Relaxed structures: P3221 SiO2(01-11) on P3121 GaAsO4(01-12)

2 cells of SiO2(01-11) on 1 of GaAsO4(01-12), with [2-1-10] along [2-1-10]; the film is strained by +4.2% and +1.1% in the plane and −0.5% along its normal. The learned potential PET-MAD placed the film on the substrate, for up to three pairs of terminations. DFT then relaxed up to 6 Å on each side of the interface, with the rest of the substrate held and the rest of the film rigid, and the same atoms of each slab alone.

The interface (18 As, 18 Ga, 144 O and 36 Si atoms), relaxed in r2SCAN+rVV10:
216
Lattice="4.9258 0 0 0 14.2574 0 0 0 53.76" pbc="T T F"
O 3.5 9.54 7.176
O 4.348 3.028 7.38
O 4.255 0.207 7.921
O 1.82 7.431 7.877
O 1.969 4.442 8.357
As 2.764 8.754 8.368
As 3.611 4.113 8.493
O 4.353 5.613 8.515
O 2.089 12.904 8.493
Ga 4.755 1.777 8.727
Ga 1.178 6.071 8.843
O 4.473 11.758 8.81
As 3.688 13.233 8.9
Ga 1.285 11.439 9.202
O 1.647 9.729 9.312
O 3.76 8.214 9.676
O 3.791 2.99 9.797
O 1.172 1.303 9.905
O 3.817 13.797 10.494
O 1.324 6.549 10.623
O 1.691 11.88 11.215
O 4.203 4.917 11.367
Ga 3.58 8.741 11.388
As 1.05 1.697 11.565
O 4.439 10.4 11.729
O 1.795 3.166 11.863
As 0.291 6.144 11.885
Ga 2.761 13.332 11.893
O 1.924 9.167 12.072
O 4.407 1.822 12.15
As 1.092 10.605 12.249
Ga 3.562 3.468 12.259
O 1.708 0.421 12.467
O 4.231 7.393 12.453
O 1.287 5.69 13.156
O 3.792 12.87 13.311
O 1.329 11.101 13.852
O 3.75 4.023 14.007
O 1.768 2.32 14.71
O 4.171 9.292 14.697
Ga 1.099 6.245 14.904
As 3.555 13.366 14.915
O 4.292 0.614 15.166
O 1.931 7.856 15.238
As 2.742 3.58 15.291
Ga 0.264 10.709 15.291
O 1.931 13.562 15.343
O 4.292 6.546 15.415
Ga 1.099 0.915 15.677
As 3.555 8.052 15.666
O 1.768 4.84 15.871
O 4.171 12.126 15.885
O 3.75 3.137 16.574
O 1.329 10.317 16.729
O 3.792 8.548 17.27
O 1.287 1.47 17.425
O 1.708 6.739 18.114
O 4.231 14.025 18.128
Ga 3.562 3.692 18.322
As 1.092 10.813 18.332
O 1.829 12.319 18.584
As 0.279 1.027 18.708
O 4.394 5.303 18.656
Ga 2.727 8.156 18.708
O 1.829 3.994 18.832
O 4.394 11.009 18.761
As 1.092 5.499 19.084
Ga 3.562 12.62 19.095
O 4.231 2.288 19.289
O 1.708 9.573 19.302
O 1.287 0.585 19.992
O 3.792 7.764 20.146
O 1.329 5.995 20.688
O 3.75 13.175 20.842
O 4.171 4.187 21.532
O 1.768 11.472 21.546
Ga 1.101 1.143 21.726
As 3.585 8.254 21.747
O 4.329 9.747 22.021
O 1.941 2.735 22.08
Ga 0.276 5.591 22.122
As 2.734 12.737 22.11
O 4.3 1.444 22.226
O 1.975 8.467 22.194
As 3.561 2.941 22.488
Ga 1.131 10.059 22.52
O 4.204 7.022 22.708
O 1.773 13.996 22.697
O 3.729 12.29 23.399
O 1.393 5.221 23.517
O 3.807 3.398 24.085
O 1.31 10.612 24.284
O 4.287 8.913 25.036
O 1.714 1.647 25.111
As 1.16 5.698 25.118
Ga 3.549 12.836 25.132
O 1.885 7.196 25.409
O 4.399 0.164 25.518
O 4.456 5.875 25.487
Ga 2.827 3.064 25.588
As 0.293 10.199 25.556
O 1.848 13.151 25.72
Ga 3.627 7.446 25.941
As 1.075 0.37 25.964
O 1.787 4.489 26.098
O 4.257 11.461 26.115
O 1.322 9.831 26.865
O 3.898 2.696 26.957
O 1.214 0.702 27.637
O 3.757 7.848 27.674
Si 3.914 3.104 28.501
Si 1.421 10.206 28.476
O 1.89 6.208 28.674
O 2.47 11.425 28.658
O 4.308 13.343 28.663
O 0.009 4.329 28.776
Si 2.807 7.532 28.916
Si 0.276 0.409 28.962
O 0.012 10.733 29.035
O 2.481 3.589 29.07
O 1.865 8.846 29.215
O 4.349 1.735 29.304
Si 1.442 4.798 29.336
Si 3.868 11.911 29.302
O 1.291 0.119 30.182
O 3.733 7.275 30.216
O 1.32 5.041 30.937
O 3.732 12.134 30.898
Si 1.46 0.399 31.771
Si 3.906 7.525 31.79
O 2.53 1.584 32.003
O 4.375 3.483 31.977
O 0.041 8.724 32.026
O 1.9 10.6 31.978
Si 0.36 4.812 32.205
Si 2.811 11.923 32.206
O 0.067 0.886 32.415
O 2.512 8.003 32.442
O 4.372 6.13 32.472
O 1.91 13.254 32.452
Si 3.924 2.079 32.642
Si 1.446 9.194 32.648
O 1.301 4.586 33.494
O 3.764 11.715 33.494
O 3.764 2.323 34.236
O 1.301 9.452 34.236
Si 1.42 4.829 35.087
Si 3.883 11.957 35.087
O 1.902 0.768 35.278
O 4.365 7.896 35.278
O 2.448 6.051 35.356
O 4.911 13.18 35.356
Si 2.811 2.099 35.517
Si 0.348 9.227 35.517
O 4.911 5.276 35.677
O 2.449 12.405 35.677
O 1.905 3.431 35.759
O 4.368 10.56 35.759
Si 3.882 6.497 35.947
Si 1.419 13.626 35.947
O 3.764 1.871 36.798
O 1.301 9 36.798
O 3.764 6.738 37.54
O 1.301 13.866 37.54
Si 3.883 2.114 38.391
Si 1.42 9.243 38.391
O 1.902 5.182 38.582
O 4.365 12.311 38.582
O 4.911 3.337 38.66
O 2.448 10.465 38.66
Si 2.811 6.513 38.821
Si 0.348 13.642 38.821
O 2.449 2.562 38.981
O 4.911 9.69 38.981
O 4.368 0.717 39.063
O 1.905 7.845 39.063
Si 1.419 3.783 39.251
Si 3.882 10.911 39.251
O 3.764 6.286 40.102
O 1.301 13.414 40.102
O 1.301 4.023 40.844
O 3.764 11.152 40.844
O 4.266 2.53 41.725
Si 3.942 6.591 41.674
O 1.803 9.659 41.725
Si 1.479 13.719 41.674
O 2.598 0.574 41.823
O 0.135 7.703 41.823
Si 0.357 3.719 42.094
Si 2.82 10.848 42.094
O 2.559 7.078 42.299
O 0.096 14.206 42.299
Si 3.93 1.142 42.532
Si 1.467 8.27 42.532
O 4.436 5.173 42.593
O 1.974 12.302 42.593
O 1.317 3.257 43.265
O 3.78 10.385 43.265
O 3.785 1.496 44.065
O 1.323 8.625 44.065
Si 4.135 5.436 44.55
O 4.332 6.994 44.626
Si 1.672 12.565 44.55
O 1.869 14.123 44.626
O 2.669 4.885 44.72
O 0.206 12.014 44.72
Si 1.59 3.674 44.819
Si 4.053 10.803 44.819
O 0.223 4.432 45.251
O 2.686 11.56 45.251
Si 2.89 1.01 45.398
Si 0.428 8.139 45.398
O 1.975 2.381 45.645
O 4.438 9.509 45.645
O 3.667 0.406 46.572
O 1.204 7.535 46.572

The strained slab of P3221 SiO2(01-11) alone (72 O and 36 Si atoms), relaxed in r2SCAN+rVV10:
108
Lattice="4.9258 0 0 0 14.2574 0 0 0 32" pbc="T T F"
O 4.695 1.639 6.813
O 2.247 8.764 6.817
O 2.558 3.587 7.598
O 0.119 10.725 7.61
O 1.726 6.2 7.703
O 4.191 13.334 7.703
Si 3.983 2.832 7.766
O 0.053 4.101 7.833
Si 1.538 9.957 7.774
O 2.539 11.22 7.84
Si 4.731 0.561 8.093
Si 2.275 7.681 8.094
Si 1.512 4.663 8.236
Si 3.991 11.796 8.242
O 3.832 1.674 8.949
O 1.154 0.362 8.987
O 3.622 7.481 8.989
O 1.378 8.794 8.951
O 1.527 4.734 9.852
O 3.999 11.878 9.857
Si 1.398 0.389 10.619
Si 3.868 7.516 10.621
O 4.406 3.398 10.899
O 1.952 10.525 10.896
O 4.446 6.057 11.043
O 1.976 13.185 11.037
O 2.398 1.562 11.089
Si 0.428 4.705 11.059
O 4.868 8.691 11.085
Si 2.893 11.838 11.058
O 4.906 0.74 11.332
O 2.451 7.87 11.335
Si 3.886 1.997 11.558
Si 1.43 9.126 11.558
O 1.301 4.587 12.401
O 3.764 11.715 12.401
O 3.763 2.324 13.143
O 1.3 9.453 13.143
Si 1.419 4.829 13.994
Si 3.882 11.958 13.994
O 1.901 0.768 14.185
O 4.364 7.897 14.185
O 2.447 6.052 14.263
O 4.91 13.18 14.263
Si 2.81 2.099 14.424
Si 0.347 9.228 14.424
O 4.911 5.277 14.584
O 2.448 12.405 14.584
O 1.904 3.432 14.666
O 4.367 10.56 14.666
Si 3.881 6.497 14.854
Si 1.419 13.626 14.854
O 3.764 1.872 15.705
O 1.301 9.001 15.705
O 3.763 6.738 16.448
O 1.3 13.867 16.448
Si 3.882 2.115 17.298
Si 1.419 9.243 17.298
O 1.901 5.183 17.489
O 4.364 12.311 17.489
O 4.91 3.337 17.567
O 2.447 10.466 17.567
Si 2.81 6.513 17.728
Si 0.347 13.642 17.728
O 2.448 2.562 17.888
O 4.911 9.691 17.888
O 4.367 0.717 17.97
O 1.904 7.846 17.97
Si 1.419 3.783 18.158
Si 3.881 10.912 18.158
O 3.764 6.286 19.009
O 1.301 13.415 19.009
O 1.3 4.024 19.752
O 3.763 11.152 19.752
O 4.265 2.53 20.632
Si 3.942 6.591 20.581
O 1.802 9.659 20.632
Si 1.479 13.72 20.581
O 2.597 0.574 20.73
O 0.134 7.703 20.73
Si 0.357 3.719 21.001
Si 2.82 10.848 21.001
O 2.558 7.078 21.206
O 0.095 14.207 21.206
Si 3.93 1.142 21.439
Si 1.467 8.271 21.439
O 4.436 5.174 21.5
O 1.973 12.303 21.5
O 1.317 3.257 22.172
O 3.779 10.386 22.172
O 3.785 1.497 22.972
O 1.322 8.626 22.972
Si 4.134 5.437 23.457
O 4.331 6.995 23.533
Si 1.671 12.565 23.457
O 1.869 14.123 23.533
O 2.668 4.886 23.627
O 0.205 12.014 23.627
Si 1.589 3.675 23.727
Si 4.052 10.803 23.727
O 0.222 4.432 24.159
O 2.685 11.561 24.159
Si 2.89 1.011 24.305
Si 0.427 8.14 24.305
O 1.974 2.381 24.552
O 4.437 9.51 24.552
O 3.666 0.407 25.479
O 1.203 7.535 25.479
